Relaxed surfaces of Ag2Ga2Se3S (C2)

Miller indices refer to the conventional cell with roughly a = 12.5 Å, b = 6.0 Å, c = 6.0 Å, beta = 118.0°. A slab's termination, or an adsorbate's site, needn't be the most stable one. Unless it was free, the lattice is the bulk crystal's, which may come from another functional.

A (110) slab (6 Ag, 6 Ga, 3 S and 9 Se atoms), relaxed in r2SCAN with the first 10 atoms held:
24
Lattice="5.8802 0 0 -2.925 6.1853 0 0 0 29.2973" pbc="T T F"
Se 0 2.086 11.588
Ag -1.688 3.974 12.455
Se 0.165 5.883 13.018
Ag 1.688 1.827 13.649
S 2.94 3.781 14.635
Ga 1.483 5.53 15.007
Se -0.165 1.299 15.567
Ga -1.483 3.175 16.317
Se 0 5.009 16.842
Ag 1.237 0.712 17.71
Se 0.6 3.117 7.478
Ag 4.475 1.84 8.089
Ag -1.055 4.673 8.722
S 2.83 0.774 9.42
Ga 1.394 2.621 9.659
Se 2.763 4.544 10.328
Ga 4.388 0.266 11.065
Se 3.102 2.616 18.268
Ag 1.385 4.461 19.063
S 5.708 0.334 19.758
Ga 4.38 2.217 20.284
Ga -1.202 6.133 20.872
Se -0.172 4.033 21.138
Se 2.82 1.651 21.986

A (101) slab (12 Ag, 12 Ga, 6 S and 18 Se atoms), relaxed in r2SCAN:
48
Lattice="6.013 0 0 0 15.9522 0 0 0 24.8431" pbc="T T F"
Se 4.39 0.059 6.898
Se 4.132 4.497 7.207
S 4.807 12.301 7.266
Se 4.44 8.533 7.554
Ag 5.366 2.297 7.779
Ga 5.545 14.347 7.924
Ag 5.746 6.214 8.177
Ga 5.647 10.434 8.16
Ag 3.343 0.666 9.233
Ag 3.13 12.624 9.151
Ga 3.043 4.502 9.265
Se 1.471 2.603 9.408
Se 1.606 10.436 9.408
Se 1.327 14.562 9.448
S 1.778 6.473 9.508
Ga 2.982 8.386 9.477
Ga 0.003 2.639 11.325
Se 4.403 4.435 11.316
Ag 5.979 6.535 11.301
S 4.769 0.668 11.382
Se 4.318 8.653 11.476
Se 4.508 12.793 11.467
Ga 0.002 14.698 11.483
Ag 0.065 10.643 11.584
Ag 3.071 0.839 13.259
Se 1.311 2.828 13.367
Ga 3.008 12.735 13.36
Se 1.502 14.64 13.376
Ag 2.972 4.946 13.542
Se 1.396 7.047 13.527
Ga 3.009 8.843 13.518
S 1.763 10.813 13.461
S 4.785 5.009 15.335
Se 4.612 1.045 15.435
Ga 5.989 3.096 15.366
Se 4.478 8.878 15.435
Se 4.333 12.872 15.396
Ga 0.037 6.979 15.578
Ag 0.336 10.815 15.61
Ag 0.124 14.81 15.692
Ga 2.641 1.047 16.683
Ag 2.739 5.268 16.666
Ga 2.539 13.086 16.919
Ag 2.36 9.185 17.065
Se 1.433 2.948 17.289
Se 1.126 6.984 17.636
S 1.8 15.133 17.577
Se 1.383 11.423 17.946

A (110) slab (6 Ag, 6 Ga, 3 S and 9 Se atoms), relaxed in r2SCAN with the first 10 atoms held:
24
Lattice="5.8802 0 0 -2.925 6.1853 0 0 0 29.1792" pbc="T T F"
Ag 1.688 1.827 11.469
S 2.94 3.781 12.455
Ga 1.483 5.53 12.827
Se -0.165 1.299 13.387
Ga -1.483 3.175 14.137
Se 0 5.009 14.663
Ag 1.237 0.712 15.53
Se 3.09 2.62 16.093
Ag 1.688 4.75 16.724
S -0.015 0.519 17.71
S 2.906 0.884 7.276
Se 2.844 4.66 7.953
Ga 1.862 2.541 8.26
Ga 4.39 0.235 8.84
Se -0.1 2.174 9.498
Ag -1.813 4.152 10.215
Se 0.188 5.889 10.839
Ga 4.419 2.259 18.077
Se -0.201 4.255 18.623
Ga -1.576 6.073 19.483
Se 2.801 1.84 19.84
Ag 1.691 4.214 20.375
Ag 4.541 0.755 21.211
Se -2.332 5.494 21.658

A (11-1) slab (6 Ag, 6 Ga, 3 S and 9 Se atoms), relaxed in r2SCAN with the first 8 atoms held:
24
Lattice="6.8421 0 0 -1.686 6.6444 0 0 0 25.2262" pbc="T T F"
Se 0.628 0.832 11.441
Ag 3.355 6.351 11.404
Ga 0.791 3.241 11.555
S 2.995 3.884 11.777
Se -0.417 4.032 13.493
Ga 4.165 3.201 13.643
Se 4.108 0.786 13.718
Ag 1.584 0.068 13.822
Se 3.381 4.248 6.849
S 0.554 0.596 7.574
Ag 1.339 3.044 7.829
Ga 3.704 6.247 7.924
Se 3.923 0.866 9.304
Ag 3.914 3.683 9.368
Ga -0.003 6.592 9.44
Se -0.231 4.189 9.596
Se 3.068 4.141 15.564
Ga 3.383 6.538 15.76
S 0.393 0.703 15.955
Ag 0.431 3.406 15.976
Ga 0.098 6.148 17.272
Ag 4.589 3.049 17.362
Se 3.897 0.516 17.759
Se -0.218 4.18 18.404

A (001) slab (6 Ag, 6 Ga, 3 S and 9 Se atoms), relaxed in r2SCAN with the first 10 atoms held:
24
Lattice="6.013 0 0 -3.0065 6.1461 0 0 0 29.4209" pbc="T T F"
Ag -0.045 4.682 11.878
Se 1.374 0.57 12.372
Ga 2.941 2.32 12.924
S 1.766 4.198 13.564
Ga 2.941 6.076 14.204
Se 4.381 1.679 14.757
Ag -0.045 3.713 15.25
Se -1.721 5.597 16.15
Ag 2.961 1.334 17.049
Se 1.374 3.369 17.543
Se -1.574 3.909 7.251
S 1.707 1.48 8.201
Ga -0.428 5.577 8.378
Ga 2.952 3.237 8.979
Se 1.488 5.116 9.662
Ag 0.06 1.074 10.041
Se 4.266 2.811 10.976
Ga 2.938 5.112 18.094
S 4.766 0.852 18.74
Ga 0.02 2.667 19.452
Se -1.446 4.612 19.839
Ag 2.75 0.848 20.195
Ag 2.791 3.533 21.164
Se 0.879 2.059 21.573
